Relaxed point defects in AcSrAlTiO6 (P4/nmm)

Each is one defect in a periodic cell, named by the atoms that it adds and removes. Nearby atoms may have rearranged, and its site needn't be the most stable one. Unless it was free, the lattice is the bulk crystal's, which may come from another functional.

One interstitial Au atom (Ac8Al8AuO48Sr8Ti8, charge +3), loosely relaxed in r2SCAN:
81
Lattice="-10.9687 0 0 0 -10.9687 0 -5.4844 -5.4844 7.7793" pbc="T T T"
O -9.603 -9.609 0.025
O -4.107 -9.626 0.018
O -9.625 -4.113 0.016
O -8.213 -10.974 1.918
O -5.443 -10.971 1.888
O -10.907 -10.924 1.895
Al -4.156 -9.588 1.941
Al -9.54 -9.541 1.878
O -5.512 -8.26 1.87
O -10.993 -8.226 1.911
O -8.252 -8.237 1.905
O -2.834 -8.179 1.881
O -10.965 -5.454 1.886
O -8.251 -5.497 1.879
O -5.468 -5.476 1.893
O -2.762 -5.424 1.867
Al -9.588 -4.155 1.941
O -8.197 -2.814 1.878
O -5.438 -2.768 1.865
O -2.772 -2.757 1.915
O -10.949 -2.739 1.945
Ti -1.462 -1.463 1.89
Ti -6.792 -12.34 1.985
O -2.721 -10.933 1.955
Ti -6.862 -6.861 2.015
Ti -12.346 -6.788 1.985
Al -4.133 -4.13 1.967
O -9.578 -9.567 3.795
O -4.222 -9.562 3.849
O -4.124 -4.12 3.849
Sr -9.119 -12.821 3.884
O -6.754 -12.382 3.905
Sr -4.131 -12.321 3.9
Au -10.977 -10.973 3.876
Sr -6.849 -9.622 3.854
Sr -12.825 -9.121 3.87
O -6.854 -6.855 3.904
O -12.377 -6.758 3.903
Sr -9.624 -6.845 3.851
Sr -4.191 -6.784 3.875
O -9.572 -4.216 3.851
Sr -6.786 -4.192 3.876
Sr -12.325 -4.132 3.903
O -12.373 -12.379 3.958
Ti -4.118 -4.115 5.737
O -13.699 -13.709 5.849
O -10.957 -13.716 5.842
Al -6.822 -12.354 5.812
O -13.737 -10.969 5.835
O -8.259 -11.011 5.8
Ti -4.186 -9.602 5.769
O -10.999 -8.237 5.81
O -8.209 -8.219 5.838
Al -12.358 -6.819 5.812
Al -6.849 -6.844 5.785
Ti -9.604 -4.184 5.77
O -8.145 -13.764 5.87
O -5.468 -13.683 5.885
Al -12.412 -12.404 5.876
O -11.045 -11.021 5.86
O -5.537 -10.97 5.865
Ti -9.519 -9.514 5.862
O -13.75 -8.16 5.877
O -5.541 -8.204 5.886
O -13.698 -5.479 5.877
O -10.985 -5.519 5.868
O -8.22 -5.55 5.883
O -5.512 -5.5 5.859
O -12.349 -12.335 7.728
O -6.874 -12.316 7.737
O -12.325 -6.86 7.739
Ac -12.348 -15.078 7.765
Ac -6.866 -15.048 7.766
Ac -9.604 -12.383 7.767
Ac -15.083 -12.344 7.767
Ac -12.386 -9.597 7.769
O -9.599 -9.6 7.756
Ac -6.823 -9.631 7.764
Ac -15.052 -6.867 7.764
O -6.867 -6.859 7.776
Ac -9.638 -6.821 7.766

One interstitial Au atom (Ac8Al8AuO48Sr8Ti8, charge +1), loosely relaxed in r2SCAN:
81
Lattice="-10.9687 0 0 0 -10.9687 0 -5.4844 -5.4844 7.7793" pbc="T T T"
O -9.55 -9.574 0.032
Ac -6.863 -9.61 0.017
O -4.101 -9.579 0.014
Ac -9.59 -6.884 0.016
O -9.557 -4.123 0.015
O -10.978 -11.006 1.737
O -5.448 -5.475 1.765
O -8.227 -10.995 1.939
O -5.418 -11.019 1.86
O -2.734 -10.963 1.872
Al -9.672 -9.695 1.941
Al -4.078 -9.629 1.941
O -10.98 -8.251 1.939
O -8.276 -8.292 1.851
O -2.778 -8.248 1.919
O -2.78 -5.478 1.878
O -10.997 -5.44 1.858
Al -9.609 -4.099 1.94
Al -4.107 -4.126 1.938
O -10.954 -2.76 1.871
O -8.237 -2.791 1.918
O -5.468 -2.808 1.88
Ti -12.337 -12.355 1.997
O -5.483 -8.283 1.969
Ti -1.431 -6.873 1.977
O -8.259 -5.499 1.971
O -2.764 -2.776 1.956
Ti -6.852 -1.453 1.977
Ti -6.779 -6.798 2.065
O -9.951 -9.963 3.826
Sr -9.584 -12.408 3.856
O -6.789 -12.445 3.904
Sr -4.035 -12.433 3.88
O -12.295 -12.314 3.902
Sr -6.389 -10.075 3.883
O -4.023 -9.682 3.853
Sr -12.39 -9.605 3.862
Au -8.23 -8.25 3.865
Sr -4.059 -6.884 3.893
O -12.425 -6.807 3.902
O -6.501 -6.523 3.933
Sr -10.056 -6.405 3.878
O -4.155 -4.177 3.851
Sr -12.416 -4.057 3.877
Sr -6.865 -4.081 3.9
O -9.664 -4.041 3.851
Ti -9.674 -9.693 5.698
Ti -9.598 -15.034 5.779
O -13.687 -13.714 5.799
O -8.216 -13.697 5.839
Al -12.345 -12.362 5.818
Al -6.843 -12.39 5.817
O -8.191 -10.988 5.789
Ti -15.016 -9.617 5.779
O -13.673 -8.241 5.838
O -10.966 -8.206 5.788
O -5.468 -8.241 5.817
Al -12.371 -6.861 5.816
Al -6.784 -6.801 5.809
O -8.224 -5.492 5.814
Ti -4.115 -4.137 5.757
O -10.984 -13.681 5.876
O -5.499 -13.73 5.882
O -5.453 -11.051 5.898
O -13.67 -11.011 5.877
O -8.169 -8.192 5.886
O -13.716 -5.528 5.883
O -11.032 -5.47 5.897
O -11.001 -11.013 5.989
O -5.473 -5.488 6.019
O -6.892 -12.367 7.742
Ac -6.86 -9.608 7.738
O -12.35 -6.91 7.743
Ac -9.588 -6.88 7.736
O -6.904 -6.921 7.723
Ac -6.854 -15.102 7.768
O -12.381 -12.398 7.774
Ac -9.607 -12.348 7.77
Ac -12.331 -9.626 7.771
O -9.552 -9.572 7.755
Ac -15.082 -6.873 7.766

One interstitial Au atom (Ac20Al20AuO120Sr20Ti20, charge +2, atomic moments summing to 0.9 μB), relaxed in r2SCAN:
201
Lattice="5.4844 10.9687 -7.7793 5.4844 10.9687 7.7793 10.9687 -5.4844 -7.7793" pbc="T T T"
Ti 15.011 4.042 -13.613
O 12.239 6.896 -11.696
Sr 14.608 7.33 -11.668
Sr 17.804 9.625 -11.681
O 14.964 3.987 -11.591
Ti 12.332 1.369 -9.822
Ti 12.259 6.844 -9.763
Ti 17.828 12.342 -9.818
O 13.71 2.74 -9.653
O 10.95 2.76 -9.708
Al 15.021 4.052 -9.675
O 10.931 5.466 -9.693
O 13.701 5.485 -9.71
O 10.917 8.24 -9.671
O 16.42 8.222 -9.737
O 13.674 8.304 -9.678
Al 9.587 9.601 -9.749
Al 15.08 9.651 -9.727
O 13.734 10.987 -9.673
O 16.45 10.954 -9.687
O 16.394 5.427 -9.565
Ac 12.357 -1.353 -7.801
Ac 9.595 1.395 -7.802
O 9.602 4.103 -7.811
Ac 12.324 4.097 -7.756
O 15.051 4.086 -7.791
Ac 9.58 6.841 -7.762
O 12.335 6.845 -7.754
Ac 15.053 6.867 -7.779
Ac 6.883 9.586 -7.777
O 9.603 9.608 -7.802
Ac 12.36 9.61 -7.794
O 15.099 9.599 -7.807
Ac 15.084 12.349 -7.768
O 20.55 15.066 -7.777
O 12.329 1.365 -7.744
O 6.839 6.854 -7.749
Ac 17.82 9.637 -7.748
O 12.336 12.349 -7.745
O 17.827 12.345 -7.744
O 5.544 11.026 -5.99
O 8.149 -2.702 -5.88
O 10.965 -2.733 -5.858
O 8.213 0.05 -5.886
O 10.986 0.036 -5.861
O 13.695 0.018 -5.854
O 8.21 2.725 -5.855
O 10.986 2.728 -5.853
O 5.488 5.499 -5.87
O 8.203 5.466 -5.883
O 13.696 5.501 -5.857
O 8.264 8.148 -5.879
O 11.021 8.213 -5.885
O 13.706 8.205 -5.864
O 16.475 8.207 -5.871
O 11.006 10.987 -5.864
O 13.703 10.984 -5.86
O 19.179 10.989 -5.859
Al 6.917 12.401 -5.881
O 8.228 13.713 -5.902
O 13.701 13.694 -5.85
O 19.177 13.692 -5.87
O 16.474 16.458 -5.864
Ti 9.61 -1.287 -5.793
Al 6.857 1.384 -5.812
Al 12.345 1.38 -5.806
O 13.692 2.728 -5.84
O 10.981 5.504 -5.85
Al 6.857 6.802 -5.829
Al 12.35 6.852 -5.807
O 5.518 8.23 -5.819
Ti 9.679 9.608 -5.792
O 8.236 10.967 -5.846
O 16.474 10.984 -5.848
Al 12.353 12.344 -5.806
Al 17.812 12.333 -5.804
O 10.988 13.692 -5.848
O 16.476 13.697 -5.847
O 19.205 16.487 -5.81
Ti 9.59 4.096 -5.744
Ti 15.085 4.113 -5.743
Ti 15.083 9.596 -5.736
Ti 15.082 15.082 -5.731
O 6.973 12.466 -3.965
Sr 6.764 -1.281 -3.892
O 9.565 -1.272 -3.861
O 6.859 1.369 -3.922
Sr 9.593 1.388 -3.881
O 12.335 1.368 -3.918
O 4.118 4.115 -3.859
Sr 6.859 4.096 -3.896
O 9.594 4.115 -3.855
Sr 12.352 4.106 -3.892
O 15.1 4.127 -3.857
Sr 4.134 6.827 -3.875
O 6.888 6.756 -3.915
Sr 9.689 6.765 -3.884
O 12.346 6.859 -3.915
Sr 15.087 6.853 -3.89
Sr 7.329 9.123 -3.888
O 9.699 9.557 -3.86
Sr 12.361 9.591 -3.882
O 15.085 9.587 -3.859
Sr 17.825 9.594 -3.884
Au 5.484 10.968 -3.888
Sr 9.626 12.317 -3.901
O 12.344 12.331 -3.924
Sr 15.083 12.341 -3.891
O 17.844 12.353 -3.923
O 9.578 15.069 -3.854
Sr 12.338 15.08 -3.885
O 15.078 15.09 -3.852
Sr 17.796 15.104 -3.875
Sr 15.061 17.831 -3.895
Ti 6.863 1.387 -2.033
Al 4.109 4.104 -1.97
Al 9.596 4.1 -1.964
Al 15.085 4.113 -1.976
Ti 6.843 6.77 -1.983
Ti 12.358 6.857 -2.027
Al 15.085 9.602 -1.977
O 8.217 10.934 -1.967
Ti 12.341 12.34 -2.045
Al 9.61 15.089 -1.973
Al 15.069 15.077 -1.97
Ti 12.34 17.826 -2.04
O 2.758 -0.017 -1.919
O 5.472 -0.02 -1.926
O 2.762 2.756 -1.937
O 5.467 2.756 -1.923
O 8.243 2.759 -1.921
O 10.956 2.758 -1.921
O 13.731 2.759 -1.92
O 5.467 5.447 -1.916
O 8.241 5.434 -1.891
O 2.758 5.466 -1.923
O 10.952 5.467 -1.923
O 13.733 5.46 -1.91
O 16.434 5.467 -1.884
O 5.487 8.217 -1.918
O 8.304 8.185 -1.897
O 10.992 8.245 -1.885
O 13.743 8.237 -1.912
O 16.44 8.247 -1.914
Al 9.648 9.591 -1.947
O 10.948 10.963 -1.913
O 13.725 10.951 -1.924
O 16.434 10.955 -1.932
Ti 6.927 12.41 -1.943
O 8.245 13.729 -1.906
O 10.945 13.725 -1.93
O 13.721 13.727 -1.927
O 8.243 16.432 -1.918
O 10.949 16.438 -1.928
O 13.719 16.437 -1.916
O 10.947 19.214 -1.906
O 13.716 19.216 -1.912
O 1.401 1.397 0.015
Ac 4.127 1.388 -0.021
O 4.124 4.119 -0.032
Ac 6.858 4.091 0.026
O 9.607 4.102 -0.022
Ac 12.303 4.111 -0.025
Ac 4.098 6.835 0.025
O 6.853 6.835 0.033
Ac 9.599 6.847 -0.001
O 12.352 6.829 0.034
Ac 15.073 6.885 0.004
Ac 6.865 9.566 -0.001
O 9.585 9.623 -0.031
Ac 12.338 9.606 0.004
O 15.085 9.617 -0.03
Ac 9.634 12.341 0.028
O 6.872 12.355 0.001
O 12.33 12.351 0.024
O 9.595 15.077 -0.032
Ac 12.339 15.072 -0.008
Ac 9.601 17.785 -0.028
O 5.503 5.497 1.936
O 8.213 5.501 1.927
O 5.497 8.205 1.917
O 8.194 8.216 1.916
O 10.946 8.207 1.888
O 5.503 10.986 1.886
O 8.204 10.992 1.913
O 10.985 10.986 1.927
O 8.206 13.693 1.923
O 10.981 13.695 1.923
Ti 4.121 4.114 2.046
Al 6.852 6.85 1.98
Al 12.29 6.862 1.95
Ti 9.58 9.595 2.029
Al 6.852 12.339 1.98
Ti 9.593 15.079 2.042
Sr 4.112 6.859 3.887
O 6.853 6.865 3.862
Sr 6.851 9.599 3.892
O 9.592 9.594 3.918
O 6.838 12.326 3.861
Sr 9.586 12.346 3.895
Ti 6.853 12.34 5.747
